Relaxed structures: Fd-3m LaPt2(100) on Fm-3m Co(100)

1 cell of LaPt2(100) on 5 of Co(100), with [01-1] along [01-3]; the film is strained by +0.4% and +0.4% in the plane and −0.4% along its normal. The learned potential PET-MAD placed the film on the substrate, for up to three pairs of terminations. DFT then relaxed up to 6 Å on each side of the interface, with the rest of the substrate held and the rest of the film rigid, and the same atoms of each slab alone.

The interface (35 Co, 6 La and 12 Pt atoms), relaxed in r2SCAN+rVV10:
53
Lattice="2.4765 4.953 0 -4.953 2.4765 0 0 0 36" pbc="T T F"
Co 0 0 6.508
Co -2.477 2.477 6.508
Co 0 2.477 6.508
Co -2.477 4.953 6.508
Co 0 4.953 6.508
Co -1.238 1.238 8.259
Co -3.715 3.715 8.259
Co -1.238 3.715 8.259
Co 1.238 3.715 8.259
Co -1.238 6.191 8.259
Co 0 0 10.01
Co -2.477 2.477 10.01
Co 0 2.477 10.01
Co -2.477 4.953 10.01
Co 0 4.953 10.01
Co -1.238 1.238 11.762
Co -3.715 3.715 11.762
Co -1.238 3.715 11.762
Co 1.238 3.715 11.762
Co -1.238 6.191 11.762
Co -2.472 2.475 13.499
Co 0.004 2.477 13.511
Co -0.003 4.946 13.51
Co -2.479 4.95 13.509
Co 2.475 4.95 13.499
Co -1.24 1.226 15.239
Co -3.703 3.686 15.245
Co -1.248 6.207 15.241
Co -1.242 3.707 15.259
Co 1.243 3.719 15.262
Co 0.027 2.435 16.915
Co -0.032 4.975 16.933
Co -0.025 0.025 17.011
Co -2.427 2.427 16.998
Co -2.48 4.948 16.969
Pt -1.421 6.157 18.952
Pt -2.885 3.725 19.104
La 0.35 3.702 19.558
Pt -2.153 1.798 20.948
Pt -4.668 2.959 20.95
La -2.142 4.889 21.789
Pt -0.287 2.383 22.826
Pt 0.917 4.865 22.83
La -3.395 2.396 23.736
Pt -0.918 4.244 24.748
Pt -3.397 5.484 24.74
La -0.921 1.154 25.7
Pt -2.776 3.64 26.709
Pt -1.555 6.087 26.715
La 0.311 3.63 27.628
Pt 0.262 0.562 28.572
Pt -2.109 1.74 28.566
La -2.16 4.876 29.509

The strained slab of Fd-3m LaPt2(100) alone (6 La and 12 Pt atoms), relaxed in r2SCAN+rVV10:
18
Lattice="2.4765 4.953 0 -4.953 2.4765 0 0 0 24" pbc="T T F"
Pt -2.754 3.667 6.832
Pt -1.564 6.05 6.828
La 0.316 3.625 7.181
Pt -2.158 1.758 8.625
Pt -4.638 2.999 8.628
La -2.161 4.857 9.461
Pt -0.307 2.375 10.507
Pt 0.936 4.863 10.51
La -3.399 2.379 11.446
Pt -0.918 4.234 12.431
Pt -3.397 5.474 12.423
La -0.921 1.145 13.384
Pt -2.776 3.63 14.392
Pt -1.555 6.077 14.399
La 0.311 3.62 15.312
Pt -2.109 1.73 16.249
Pt 0.262 0.552 16.256
La -2.16 4.866 17.193

The interface (35 Co, 6 La and 12 Pt atoms), relaxed in r2SCAN+rVV10:
53
Lattice="2.4765 4.953 0 -4.953 2.4765 0 0 0 35.84" pbc="T T F"
Co 0 0 6.761
Co -2.477 2.477 6.761
Co 0 2.477 6.761
Co -2.477 4.953 6.761
Co 0 4.953 6.761
Co -1.238 1.238 8.512
Co -3.715 3.715 8.512
Co -1.238 3.715 8.512
Co 1.238 3.715 8.512
Co -1.238 6.191 8.512
Co 0 0 10.263
Co -2.477 2.477 10.263
Co 0 2.477 10.263
Co -2.477 4.953 10.263
Co 0 4.953 10.263
Co -1.238 1.238 12.014
Co -3.715 3.715 12.014
Co -1.238 3.715 12.014
Co 1.238 3.715 12.014
Co -1.238 6.191 12.014
Co -2.487 4.948 13.74
Co -0.006 4.951 13.749
Co -0.007 0.012 13.759
Co -2.479 2.467 13.751
Co -0.026 2.463 13.762
Co 1.223 3.721 15.444
Co -3.72 3.706 15.489
Co -1.299 3.725 15.498
Co -1.233 6.154 15.476
Co -1.282 1.235 15.563
Co 0.058 2.565 17.076
Co -2.479 7.27 17.1
Co -2.568 2.54 17.245
Co -0.113 4.929 17.27
Co -2.524 4.934 17.456
La -0.618 1.315 19.094
Pt -1.248 6.193 19.398
Pt -2.479 3.737 19.704
La 0.635 3.729 20.553
Pt -1.949 1.775 21.651
Pt -4.361 2.974 21.653
La -1.897 4.878 22.518
Pt -0.049 2.398 23.516
Pt 1.172 4.85 23.531
La -3.157 2.388 24.502
Pt -0.671 4.235 25.459
Pt -3.161 5.483 25.454
La -0.684 1.149 26.504
Pt -2.534 3.634 27.333
Pt -1.302 6.091 27.336
La 0.556 3.627 28.848
Pt -1.858 1.737 29.146
Pt -4.465 3.04 29.142

The strained slab of Fd-3m LaPt2(100) alone (6 La and 12 Pt atoms), relaxed in r2SCAN+rVV10:
18
Lattice="2.4765 4.953 0 -4.953 2.4765 0 0 0 24" pbc="T T F"
La -1.118 1.337 6.884
Pt -2.522 3.667 7.809
Pt -1.345 6.024 7.809
La 0.562 3.594 8.815
Pt -4.518 3.042 9.586
Pt -2.009 1.788 9.762
La -1.918 4.841 10.707
Pt -0.076 2.365 11.644
Pt 1.165 4.847 11.642
La -3.191 2.383 12.62
Pt -0.704 4.23 13.577
Pt -3.194 5.478 13.571
La -0.717 1.145 14.621
Pt -2.568 3.63 15.45
Pt -1.335 6.086 15.453
La 0.523 3.622 16.966
Pt -1.891 1.732 17.264
Pt -4.498 3.035 17.259

The interface (35 Co, 6 La and 12 Pt atoms), relaxed in r2SCAN+rVV10:
53
Lattice="2.4765 4.953 0 -4.953 2.4765 0 0 0 38.4" pbc="T T F"
Co 0 0 7.611
Co -2.477 2.477 7.611
Co 0 2.477 7.611
Co -2.477 4.953 7.611
Co 0 4.953 7.611
Co -1.238 1.238 9.362
Co -3.715 3.715 9.362
Co -1.238 3.715 9.362
Co 1.238 3.715 9.362
Co -1.238 6.191 9.362
Co 0 0 11.113
Co -2.477 2.477 11.113
Co 0 2.477 11.113
Co -2.477 4.953 11.113
Co 0 4.953 11.113
Co -1.238 1.238 12.864
Co -3.715 3.715 12.864
Co -1.238 3.715 12.864
Co 1.238 3.715 12.864
Co -1.238 6.191 12.864
Co -2.472 2.473 14.597
Co 0.005 2.474 14.613
Co 2.475 4.949 14.606
Co -2.478 4.956 14.611
Co 0.005 4.952 14.604
Co -3.714 3.701 16.342
Co -1.225 3.697 16.331
Co -1.212 6.2 16.344
Co -1.251 1.224 16.367
Co 1.243 3.729 16.365
Co -0.003 2.452 18.024
Co -2.446 4.945 17.966
Co -4.898 2.462 18.099
Co -2.475 2.542 18.126
Co -0.054 4.934 18.112
Pt -1.183 1.209 19.93
La 1.356 3.043 20.456
Pt -1.87 3.077 21.671
Pt -0.623 5.576 21.676
La 0.085 0.568 22.535
Pt -2.513 4.956 23.543
Pt -0.031 3.714 23.573
La -2.465 1.837 24.464
Pt 0.612 1.849 25.466
Pt 1.85 4.326 25.466
La -1.196 4.299 26.45
Pt -1.256 1.233 27.43
Pt -3.747 2.477 27.404
La 1.329 3.039 28.355
Pt -1.94 3.145 29.316
Pt -0.712 5.579 29.311
La 0.058 0.575 30.506
Pt 0.274 3.553 30.826

The strained slab of Fd-3m LaPt2(100) alone (6 La and 12 Pt atoms), relaxed in r2SCAN+rVV10:
18
Lattice="2.4765 4.953 0 -4.953 2.4765 0 0 0 24" pbc="T T F"
Pt -0.934 1.072 6.665
La 1.353 3.031 7.019
Pt -1.941 3.094 8.164
Pt -0.677 5.627 8.164
La 0.078 0.573 9.145
Pt 0.015 3.701 10.017
Pt -2.467 4.941 10.077
La -2.45 1.837 11.04
Pt 0.622 1.851 11.994
Pt 1.86 4.327 11.994
La -1.187 4.3 12.978
Pt -3.738 2.478 13.933
Pt -1.246 1.235 13.959
La 1.338 3.04 14.883
Pt -1.93 3.147 15.844
Pt -0.703 5.58 15.84
La 0.068 0.576 17.035
Pt 0.283 3.555 17.355
